Relaxed structures: P63/mmc WB2(0001) on P63/mmc Ru(10-11)

7 cells of WB2(0001) on 4 of Ru(10-11), with [1-100] along [2-1-1-3]; the film is strained by −0.1% and −4.0% in the plane and +1.3% along its normal. The learned potential PET-MAD placed the film on the substrate, for up to three pairs of terminations. DFT then relaxed up to 6 Å on each side of the interface, with the rest of the substrate held and the rest of the film rigid, and the same atoms of each slab alone.

The interface (56 B, 48 Ru and 28 W atoms), relaxed in r2SCAN+rVV10:
132
Lattice="1.3496 4.8653 0 -9.4471 4.8653 0 0 0 38.4" pbc="T T F"
Ru -8.099 4.692 6.705
Ru -5.4 4.692 6.705
Ru -2.7 4.692 6.705
Ru -0.001 4.692 6.705
Ru -4.049 2.472 6.989
Ru -1.35 2.472 6.989
Ru -8.098 7.337 6.989
Ru -5.398 7.337 6.989
Ru -0.002 0.918 8.661
Ru -6.75 5.783 8.661
Ru -4.051 5.783 8.661
Ru -1.352 5.783 8.661
Ru -5.399 3.544 8.965
Ru -2.7 3.544 8.965
Ru 0 3.544 8.965
Ru -6.748 8.409 8.965
Ru -1.35 2.057 10.715
Ru -8.098 6.922 10.715
Ru -5.399 6.922 10.715
Ru -2.7 6.922 10.715
Ru -6.748 4.677 11.052
Ru -4.049 4.677 11.052
Ru -1.35 4.677 11.052
Ru -8.098 9.542 11.052
Ru -5.397 3.185 12.758
Ru -2.701 3.192 12.759
Ru 0.001 3.193 12.754
Ru -6.745 8.052 12.753
Ru -1.341 0.953 13.082
Ru -8.094 5.804 13.084
Ru -5.393 5.8 13.085
Ru -2.695 5.814 13.089
Ru -6.75 4.33 14.809
Ru -4.033 4.339 14.798
Ru -1.337 4.335 14.772
Ru -8.111 9.19 14.813
Ru -0.005 2.067 15.132
Ru -6.772 6.917 15.127
Ru -2.695 2.064 15.163
Ru -4.056 6.926 15.171
Ru -8.107 5.419 16.881
Ru -5.437 5.403 16.918
Ru -2.656 5.454 16.87
Ru 0.027 5.476 16.868
Ru -4.091 3.248 17.142
Ru -1.335 3.224 17.141
Ru -8.094 7.988 17.124
Ru -5.471 8.022 17.12
W -0.036 2.026 19.179
W -0.847 4.804 19.232
W -3.723 5.557 19.206
W -6.587 6.359 19.166
W -7.313 9.104 19.243
W -2.884 2.671 19.255
W -5.751 3.569 19.275
B -0.518 0.434 20.8
B -1.27 3.203 20.806
B -4.11 3.934 20.813
B -7.031 4.664 20.797
B -2.053 5.984 20.816
B -4.921 6.748 20.79
B -7.834 7.425 20.786
B -0.027 2.076 21.413
B -2.918 2.752 21.441
B -5.799 3.494 21.444
B -0.809 4.84 21.424
B -3.695 5.566 21.414
B -6.577 6.291 21.403
B -7.349 9.051 21.427
W -0.5 0.461 23.032
W -1.266 3.229 23.028
W -4.151 3.933 23.032
W -7.042 4.643 23.028
W -2.048 6.012 23.04
W -4.94 6.716 23.016
W -7.825 7.409 23.005
B -1.719 1.619 24.659
B -0.058 2.079 24.659
B -2.949 2.774 24.659
B -5.841 3.469 24.659
B 0.402 3.704 24.659
B -2.49 4.399 24.659
B -0.829 4.859 24.659
B -5.382 5.094 24.659
B -3.721 5.554 24.659
B -8.274 5.789 24.659
B -6.613 6.249 24.659
B -3.261 7.179 24.659
B -6.153 7.874 24.659
B -7.384 9.03 24.659
W -0.5 0.46 26.294
W -1.271 3.24 26.294
W -4.163 3.936 26.294
W -7.055 4.631 26.294
W -2.042 6.021 26.294
W -4.934 6.716 26.294
W -7.826 7.411 26.294
B -0.031 2.085 27.857
B -2.922 2.78 27.857
B -5.815 3.475 27.857
B -0.802 4.865 27.857
B -3.694 5.56 27.857
B -6.586 6.255 27.857
B -7.357 9.035 27.857
B -0.501 0.459 28.502
B -1.272 3.239 28.502
B -4.164 3.934 28.502
B -7.056 4.629 28.502
B -2.044 6.019 28.502
B -4.936 6.714 28.502
B -7.828 7.409 28.502
W -0.027 2.088 30.103
W -2.919 2.784 30.103
W -5.811 3.478 30.103
W -0.798 4.869 30.103
W -3.69 5.564 30.103
W -6.582 6.259 30.103
W -7.353 9.039 30.103
B -0.468 0.467 31.716
B -1.702 1.622 31.708
B -1.239 3.247 31.716
B 0.419 3.707 31.708
B -4.131 3.942 31.716
B -2.473 4.402 31.708
B -7.023 4.637 31.716
B -5.365 5.097 31.708
B -8.257 5.792 31.708
B -2.01 6.027 31.716
B -4.902 6.722 31.716
B -3.244 7.182 31.708
B -7.794 7.417 31.716
B -6.136 7.877 31.708

The strained slab of P63/mmc WB2(0001) alone (56 B and 28 W atoms), relaxed in r2SCAN+rVV10:
84
Lattice="1.3496 4.8653 0 -9.4471 4.8653 0 0 0 25.6" pbc="T T F"
W -0.034 2.124 6.564
W -2.926 2.819 6.564
W -5.818 3.514 6.564
W -0.805 4.904 6.564
W -3.697 5.599 6.564
W -6.589 6.294 6.564
W -7.36 9.074 6.564
B -0.512 0.494 8.073
B -1.284 3.274 8.073
B -4.176 3.969 8.073
B -7.067 4.664 8.073
B -2.055 6.054 8.073
B -4.947 6.749 8.073
B -7.839 7.444 8.073
B -0.043 2.119 8.692
B -2.935 2.814 8.692
B -5.827 3.509 8.692
B -0.814 4.899 8.692
B -3.706 5.594 8.692
B -6.598 6.289 8.692
B -7.369 9.069 8.692
W -0.513 0.49 10.315
W -1.284 3.27 10.315
W -4.176 3.965 10.315
W -7.068 4.66 10.315
W -2.055 6.05 10.315
W -4.947 6.745 10.315
W -7.839 7.44 10.315
B -1.733 1.651 11.948
B -0.072 2.112 11.948
B -2.964 2.807 11.948
B -5.856 3.502 11.948
B 0.388 3.736 11.948
B -2.504 4.431 11.948
B -0.843 4.892 11.948
B -5.396 5.127 11.948
B -3.735 5.587 11.948
B -8.288 5.822 11.948
B -6.627 6.282 11.948
B -3.276 7.212 11.948
B -6.168 7.907 11.948
B -7.398 9.062 11.948
W -0.514 0.493 13.583
W -1.285 3.273 13.583
W -4.177 3.968 13.583
W -7.069 4.663 13.583
W -2.056 6.053 13.583
W -4.948 6.748 13.583
W -7.84 7.444 13.583
B -0.045 2.117 15.146
B -2.937 2.812 15.146
B -5.829 3.508 15.146
B -0.816 4.897 15.146
B -3.708 5.593 15.146
B -6.6 6.288 15.146
B -7.371 9.068 15.146
B -0.515 0.491 15.791
B -1.287 3.272 15.791
B -4.178 3.967 15.791
B -7.071 4.662 15.791
B -2.058 6.052 15.791
B -4.95 6.747 15.791
B -7.842 7.442 15.791
W -0.041 2.121 17.392
W -2.933 2.816 17.392
W -5.825 3.511 17.392
W -0.812 4.901 17.392
W -3.704 5.596 17.392
W -6.596 6.292 17.392
W -7.367 9.072 17.392
B -0.482 0.499 19.005
B -1.716 1.655 18.997
B -1.253 3.28 19.005
B 0.405 3.74 18.997
B -4.145 3.975 19.005
B -2.487 4.435 18.997
B -7.037 4.67 19.005
B -5.379 5.13 18.997
B -8.271 5.825 18.997
B -2.025 6.06 19.005
B -4.916 6.755 19.005
B -3.259 7.215 18.997
B -7.808 7.45 19.005
B -6.15 7.91 18.997
